Relaxed surfaces of CTi6Ge2 (P-3m1)

Miller indices refer to the conventional cell with roughly a = 3.0 Å, c = 17.5 Å. A slab's termination, or an adsorbate's site, needn't be the most stable one. Unless it was free, the lattice is the bulk crystal's, which may come from another functional.

A (0001) slab (1 C, 2 Ge and 6 Ti atoms), relaxed in r2SCAN:
9
Lattice="3.0186 0 0 -1.5093 2.6142 0 0 0 29.9597" pbc="T T F"
Ti 0 1.743 7.42
Ti 1.509 0.871 9.563
Ge 0 1.743 11.699
Ti 1.509 0.871 13.81
C 0 0 14.98
Ti 0 1.743 16.15
Ge 1.509 0.871 18.261
Ti 0 1.743 20.397
Ti 1.509 0.871 22.539

A (01-12) slab (5 C, 10 Ge and 30 Ti atoms), relaxed in r2SCAN:
45
Lattice="3.0186 0 0 0 18.3346 0 0 0 26.1939" pbc="T T F"
Ge 1.509 13.972 7.398
Ti 0 16.198 7.606
Ti 0 4.865 7.778
Ti 1.509 7.163 7.808
C 1.509 17.572 7.909
Ti 0 0.581 8.48
Ge 1.509 2.822 8.641
Ti 0 12.253 8.835
Ti 1.509 9.808 8.95
Ge 0 14.744 9.828
Ti 1.509 5.348 10.006
Ti 1.509 17.01 10.04
Ti 0 7.731 10.114
C 0 0.049 10.512
Ti 1.509 1.397 11.049
Ti 0 10.577 11.156
Ti 1.509 12.946 11.259
Ge 0 3.632 11.43
Ge 1.509 15.479 12.315
Ti 0 6.194 12.516
Ti 0 17.747 12.536
Ti 1.509 8.565 12.569
C 1.509 0.745 13.097
Ti 1.509 11.26 13.625
Ti 0 2.079 13.658
Ti 0 13.632 13.678
Ge 1.509 4.346 13.879
Ge 0 16.194 14.764
Ti 1.509 6.88 14.935
Ti 0 9.248 15.038
Ti 1.509 0.094 15.145
C 0 1.442 15.682
Ti 0 12.095 16.08
Ti 1.509 2.816 16.154
Ti 1.509 14.477 16.188
Ge 0 5.082 16.366
Ti 1.509 10.018 17.243
Ti 0 7.572 17.359
Ge 1.509 17.004 17.553
Ti 0 0.91 17.714
C 1.509 2.253 18.285
Ti 1.509 12.662 18.385
Ti 0 14.96 18.416
Ti 0 3.628 18.588
Ge 1.509 5.853 18.796

A (01-11) slab (4 C, 8 Ge and 24 Ti atoms), relaxed in r2SCAN:
36
Lattice="3.0186 0 0 -1.5093 17.7666 0 0 0 24.9403" pbc="T T F"
Ge 1.509 14.262 7.438
Ti 0 16.443 7.947
Ti 1.509 9.932 8.27
C 1.509 17.759 8.437
Ti 0 12.316 8.569
Ti 1.509 5.538 8.988
Ti 1.509 1.235 9.199
Ti 0 7.859 9.409
Ge 0 3.432 9.672
Ge 0 14.675 9.942
Ti 1.509 16.903 10.458
Ti 0 10.359 10.69
Ti 1.509 12.685 11.04
C 1.509 0.407 11.141
Ti 0 5.774 11.303
Ti 1.509 8.136 11.785
Ti 0 1.664 11.865
Ge 1.509 3.851 12.471
Ge 1.509 15.07 12.469
Ti 0 17.256 13.076
Ti 1.509 10.784 13.155
Ti 0 13.146 13.637
C 0 0.747 13.799
Ti 1.509 6.236 13.9
Ti 0 8.562 14.25
Ti 1.509 2.017 14.482
Ge 0 4.245 14.999
Ge 0 15.488 15.268
Ti 0 11.062 15.531
Ti 1.509 17.686 15.741
Ti 1.509 13.382 15.952
Ti 0 6.605 16.371
C 1.509 1.162 16.503
Ti 1.509 8.989 16.67
Ti 0 2.478 16.994
Ge 1.509 4.659 17.502

A (10-11) slab (4 C, 8 Ge and 24 Ti atoms), relaxed in r2SCAN:
36
Lattice="3.0186 0 0 1.5093 17.7666 0 0 0 26.8697" pbc="T T F"
Ge 1.509 13.82 7.474
Ti 3.019 11.729 8.23
Ti 3.019 15.771 8.57
C 1.509 16.917 9.392
Ti 3.019 9.202 9.699
Ti 1.509 6.883 9.991
Ge 3.019 13.581 10.061
Ti 1.509 0.153 10.453
Ti 1.509 11.368 10.555
Ti 1.509 15.567 11.126
Ti 1.509 4.349 11.35
Ge 3.019 2.143 11.491
Ti 1.509 8.951 12.044
C 3.019 16.612 12.113
Ti 3.019 6.551 12.317
Ge 1.509 13.252 12.577
Ti 1.509 17.632 13.134
Ti 3.019 11.075 13.203
Ti 3.019 3.999 13.667
Ti 3.019 15.208 13.736
Ge 1.509 1.822 14.293
Ti 3.019 8.523 14.553
Ti 1.509 6.123 14.825
C 1.509 16.229 14.757
Ge 3.019 12.931 15.379
Ti 1.509 10.725 15.519
Ti 3.019 17.274 15.744
Ti 1.509 3.706 16.314
Ti 1.509 14.921 16.417
Ge 3.019 1.493 16.809
Ti 1.509 8.191 16.879
Ti 3.019 5.872 17.17
C 3.019 15.924 17.477
Ti 1.509 17.07 18.299
Ti 3.019 3.345 18.64
Ge 1.509 1.254 19.396

A (10-10) slab (4 C, 8 Ge and 24 Ti atoms), relaxed in r2SCAN with the first 18 atoms held:
36
Lattice="3.0186 0 0 0 17.5733 0 0 0 26.0283" pbc="T T F"
Ge 1.509 3.278 10.836
Ti 1.509 7.63 10.836
Ti 1.509 12.175 10.836
Ti 1.509 16.405 10.836
C 0 0 11.707
Ti 1.509 1.169 12.578
Ti 1.509 5.399 12.578
Ti 1.509 9.943 12.578
Ge 1.509 14.295 12.578
Ge 0 3.278 13.45
Ti 0 7.63 13.45
Ti 0 12.175 13.45
Ti 0 16.405 13.45
C 1.509 0 14.321
Ti 0 1.169 15.193
Ti 0 5.399 15.193
Ti 0 9.943 15.193
Ge 0 14.295 15.193
Ge 1.509 14.269 7.453
Ti 0 16.35 8.296
Ti 0 12.275 8.446
C 1.509 0.02 8.976
Ti 0 1.125 9.925
Ge 0 14.317 10.029
Ti 0 9.978 10.109
Ti 0 5.394 10.193
Ti 1.509 12.214 15.831
Ti 1.509 7.639 15.915
Ge 1.509 3.267 16.022
Ti 1.509 16.438 16.099
C 0 17.543 17.05
Ti 1.509 9.951 17.564
Ti 1.509 1.209 17.731
Ti 1.509 5.376 17.682
Ti 0 7.793 18.265
Ge 0 3.302 18.557

A (01-14) slab (5 C, 10 Ge and 30 Ti atoms), relaxed in r2SCAN:
45
Lattice="3.0186 0 0 0 20.4491 0 0 0 24.1557" pbc="T T F"
Ge 0 1.251 7.428
Ti 1.509 16.424 7.404
C 0 17.837 7.385
Ti 0 11.465 7.5
Ti 1.509 6.239 7.63
Ge 0 14.184 7.662
Ti 1.509 19.265 7.687
Ti 0 3.899 7.96
Ti 1.509 9.184 8.121
Ti 1.509 12.719 9.472
Ti 0 17.692 9.591
Ge 1.509 2.353 9.66
Ti 0 7.381 9.707
C 1.509 19.129 9.774
Ge 1.509 15.406 9.902
Ti 0 0.1 9.988
Ti 0 10.419 10.111
Ti 1.509 5.023 10.168
Ti 0 14.038 11.779
Ti 1.509 8.758 11.903
Ti 1.509 18.994 11.892
Ge 0 3.702 12.023
C 0 0 12.078
Ge 0 16.747 12.132
Ti 1.509 1.455 12.263
Ti 1.509 11.691 12.253
Ti 0 6.411 12.376
Ti 0 10.03 14.044
Ti 1.509 15.426 13.987
Ti 0 20.349 14.167
Ge 1.509 5.043 14.254
C 1.509 1.32 14.382
Ti 0 13.068 14.449
Ge 1.509 18.096 14.496
Ti 0 2.757 14.565
Ti 1.509 7.73 14.683
Ti 1.509 11.265 16.034
Ti 0 16.55 16.195
Ti 1.509 1.184 16.468
Ge 0 6.265 16.494
Ti 1.509 14.21 16.526
Ti 0 8.984 16.656
Ge 0 19.198 16.727
C 0 2.612 16.771
Ti 1.509 4.025 16.752

A (01-13) slab (5 C, 10 Ge and 30 Ti atoms), relaxed in r2SCAN with the first 18 atoms held:
45
Lattice="3.0186 0 0 -1.5093 19.2439 0 0 0 26.0866" pbc="T T F"
Ti 0 7.678 10.926
Ti 1.509 5.285 11.04
Ti 1.509 12.893 11.461
Ti 0 10.501 11.575
Ti 0 17.822 12.125
Ge 1.509 15.54 12.189
C 0 0 12.444
Ge 0 3.704 12.7
Ti 1.509 1.422 12.764
Ti 1.509 8.743 13.313
Ti 0 6.351 13.427
Ti 0 13.959 13.849
Ti 1.509 11.566 13.962
Ti 1.509 18.887 14.512
Ge 0 16.605 14.576
C 1.509 1.065 14.831
Ge 1.509 4.769 15.087
Ti 0 2.488 15.151
Ti 0 15.735 7.411
Ge 1.509 13.503 7.482
C 1.509 17.151 7.531
Ge 0 1.738 7.932
Ti 0 18.538 7.969
Ti 0 4.311 8.746
Ti 1.509 6.71 8.7
Ti 0 11.96 9.11
Ti 1.509 9.529 9.431
Ti 1.509 16.791 9.719
Ge 0 14.527 9.814
C 0 18.196 10.035
Ge 1.509 2.628 10.29
Ti 0 0.342 10.377
Ti 0 9.755 15.597
Ti 1.509 7.392 15.896
Ti 1.509 15.056 16.186
Ti 0 12.671 16.346
Ti 1.509 0.763 16.92
Ge 1.509 17.758 17.11
C 0 2.16 17.328
Ti 1.509 3.547 17.481
Ge 0 5.757 17.513
Ti 1.509 10.724 17.73
Ti 0 8.389 18.034
Ti 0 15.86 18.316
Ti 1.509 13.555 18.571

A (10-12) slab (5 C, 10 Ge and 30 Ti atoms), relaxed in r2SCAN with the first 18 atoms held:
45
Lattice="3.0186 0 0 0 18.3346 0 0 0 28.4964" pbc="T T F"
Ti 0 7.046 12.189
Ti 1.509 16.224 12.193
Ti 1.509 4.58 12.365
Ti 0 13.736 12.361
Ti 1.509 1.944 13.399
Ge 0 11.217 13.43
C 1.509 14.607 13.53
Ge 0 17.998 13.629
Ti 1.509 8.936 13.661
Ti 1.509 6.3 14.695
Ti 0 15.479 14.698
Ti 0 3.834 14.87
Ti 1.509 12.99 14.867
Ti 0 1.199 15.905
Ge 1.509 10.471 15.936
C 0 13.862 16.035
Ge 1.509 17.252 16.135
Ti 0 8.19 16.166
Ti 0 15.12 7.432
Ge 0 12.666 8.151
C 1.509 16.083 8.361
Ti 1.509 10.501 8.914
Ti 0 16.902 9.597
Ti 1.509 14.435 9.838
Ti 1.509 7.71 9.941
Ti 0 5.251 10.074
Ge 1.509 0.378 10.93
Ge 1.509 12.005 10.961
C 0 15.35 10.996
Ti 0 2.57 11.099
Ti 0 9.712 11.153
Ti 0 5.553 17.214
Ti 1.509 14.765 17.184
Ti 1.509 3.141 17.292
Ti 0 12.312 17.529
Ti 1.509 0.488 18.376
Ti 1.509 7.595 18.441
Ge 0 9.829 18.441
Ge 0 16.556 18.578
C 1.509 13.193 18.693
Ti 1.509 4.906 19.501
Ti 0 2.515 19.559
Ti 0 14.174 19.695
Ti 0 18.138 20.651
Ge 1.509 15.95 21.074

A (10-13) slab (5 C, 10 Ge and 30 Ti atoms), relaxed in r2SCAN:
45
Lattice="3.0186 0 0 1.5093 19.2439 0 0 0 26.793" pbc="T T F"
Ti 3.019 13.948 7.286
Ge 3.019 11.467 7.792
C 1.509 14.769 8.323
Ti 1.509 9.29 8.401
Ti 3.019 4.053 8.794
Ti 1.509 6.409 9.096
Ge 3.019 18.2 9.077
Ti 3.019 1.205 9.456
Ti 3.019 15.544 9.589
Ti 1.509 13.016 9.661
Ti 3.019 8.241 10.533
Ge 1.509 10.524 10.62
Ti 1.509 3.103 10.923
C 3.019 13.84 10.884
Ti 3.019 5.493 11.292
Ge 1.509 17.264 11.255
Ti 1.509 0.301 11.622
Ti 1.509 14.602 12.131
Ti 3.019 12.134 12.158
Ti 1.509 7.266 12.961
Ge 3.019 9.536 12.972
Ti 3.019 1.993 13.235
C 1.509 12.851 13.397
Ti 1.509 4.466 13.558
Ge 3.019 16.167 13.821
Ti 1.509 18.437 13.832
Ti 3.019 13.569 14.635
Ti 1.509 11.101 14.662
Ti 3.019 6.158 15.171
Ti 1.509 0.966 15.501
Ge 1.509 8.439 15.538
Ti 3.019 3.356 15.87
C 3.019 11.863 15.91
Ge 1.509 15.179 16.173
Ti 3.019 17.462 16.261
Ti 1.509 12.687 17.132
Ti 3.019 10.159 17.204
Ti 1.509 5.254 17.337
Ti 3.019 0.05 17.697
Ge 3.019 7.503 17.716
Ti 1.509 2.406 17.999
Ti 1.509 16.413 18.392
C 1.509 10.934 18.47
Ge 3.019 14.236 19.001
Ti 3.019 11.755 19.507
